Relaxed crystal structures

Ag7SeS3 (Cm), relaxed in r2SCAN:
{"group": "Cm", "cell": {"a": 8.978, "b": 8.04, "c": 7.447, "beta": 122.19}, "sites": [["Ag", "2a", 0, 0, 0], ["Ag", "2a", 0.1059, 0, 0.4555], ["Ag", "2a", 0.4977, 0, 0.0335], ["Ag", "4b", 0.3069, 0.288, 0.1426], ["Ag", "4b", 0.4955, 0.2127, 0.619], ["Se", "2a", 0.7903, 0, 0.4012], ["S", "2a", 0.3085, 0, 0.3218], ["S", "4b", 0.3192, 0.2433, 0.8185]]}

InMo6Se4S4 (P1), relaxed in r2SCAN:
{"group": "P1", "cell": {"a": 6.715, "b": 6.686, "c": 6.783, "alpha": 93.7, "beta": 95.68, "gamma": 92.66}, "sites": [["In", "1a", 0, 0, 0], ["Mo", "1a", 0.2469, 0.6257, 0.3093], ["Mo", "1a", 0.4249, 0.3062, 0.4408], ["Mo", "1a", 0.4707, 0.6658, 0.6602], ["Mo", "1a", 0.5608, 0.487, 0.1328], ["Mo", "1a", 0.5984, 0.8377, 0.3506], ["Mo", "1a", 0.7813, 0.5242, 0.4915], ["Se", "1a", 0.1478, 0.4505, 0.6249], ["Se", "1a", 0.3811, 0.8138, 0.0153], ["Se", "1a", 0.6451, 0.3405, 0.7733], ["Se", "1a", 0.7543, 0.1959, 0.2716], ["S", "1a", 0.2378, 0.3107, 0.1148], ["S", "1a", 0.3034, 0.9463, 0.5069], ["S", "1a", 0.7948, 0.8475, 0.6761], ["S", "1a", 0.8764, 0.6897, 0.186]]}

CdIn2Se2S2 (F-43m), relaxed in r2SCAN:
{"group": "F-43m", "cell": {"a": 11.187}, "sites": [["Cd", "4a", 0, 0, 0], ["Cd", "4c", 0.25, 0.25, 0.25], ["In", "16e", 0.6217, 0.6217, 0.6217], ["Se", "16e", 0.866, 0.866, 0.866], ["S", "16e", 0.385, 0.385, 0.385]]}

LaMo6Se4S4 (P1), relaxed in r2SCAN:
{"group": "P1", "cell": {"a": 6.68, "b": 6.694, "c": 6.743, "alpha": 90.34, "beta": 90.87, "gamma": 90.66}, "sites": [["La", "1a", 0, 0, 0], ["Mo", "1a", 0.2465, 0.5389, 0.577], ["Mo", "1a", 0.426, 0.2179, 0.441], ["Mo", "1a", 0.4502, 0.5598, 0.2389], ["Mo", "1a", 0.5684, 0.4029, 0.7585], ["Mo", "1a", 0.594, 0.7501, 0.5556], ["Mo", "1a", 0.7749, 0.4232, 0.4207], ["Se", "1a", 0.2551, 0.86, 0.3725], ["Se", "1a", 0.3908, 0.7375, 0.8774], ["Se", "1a", 0.6268, 0.2282, 0.1187], ["Se", "1a", 0.8938, 0.6112, 0.7531], ["S", "1a", 0.1351, 0.3591, 0.2638], ["S", "1a", 0.2513, 0.2265, 0.7492], ["S", "1a", 0.7443, 0.114, 0.6189], ["S", "1a", 0.7688, 0.7362, 0.2478]]}

Ta4H3Se2S6 (P-6m2), relaxed in r2SCAN:
{"group": "P-6m2", "cell": {"a": 3.36, "c": 26.694}, "sites": [["Ta", "1a", 0, 0, 0], ["Ta", "1b", 0, 0, 0.5], ["Ta", "2h", "1/3", "2/3", 0.2565], ["H", "1e", "2/3", "1/3", 0], ["H", "2i", "2/3", "1/3", 0.2539], ["Se", "2g", 0, 0, 0.1896], ["S", "2g", 0, 0, 0.3163], ["S", "2h", "1/3", "2/3", 0.0606], ["S", "2h", "1/3", "2/3", 0.442]]}

Ta2ReSeS5 (Cm), relaxed in r2SCAN:
{"group": "Cm", "cell": {"a": 5.694, "b": 9.817, "c": 6.714, "beta": 105.72}, "sites": [["Ta", "4b", 0, 0.168, 0], ["Re", "2a", 0.4915, 0, 0.999], ["Se", "2a", 0.7375, 0, 0.7357], ["S", "2a", 0.8956, 0, 0.2323], ["S", "4b", 0.2576, 0.1633, 0.7612], ["S", "4b", 0.4108, 0.1631, 0.2392]]}

Y6Se3S2 (R-3m), relaxed in r2SCAN:
{"group": "R-3m", "cell": {"a": 3.96, "c": 58.665}, "sites": [["Y", "6c", 0, 0, 0.0897], ["Y", "6c", 0, 0, 0.1916], ["Y", "6c", 0, 0, 0.3616], ["Se", "3a", 0, 0, 0], ["Se", "6c", 0, 0, 0.2745], ["S", "6c", 0, 0, 0.4484]]}
